Relaxed crystal structures

ScHfN2 (Pmmn), relaxed in r2SCAN:
{"group": "Pmmn", "origin": 2, "cell": {"a": 3.187, "b": 4.499, "c": 6.382}, "sites": [["Hf", "2a", 0.25, 0.25, 0.1277], ["Sc", "2a", 0.25, 0.25, 0.622], ["N", "2b", 0.25, 0.75, 0.1232], ["N", "2b", 0.25, 0.75, 0.6291]]}
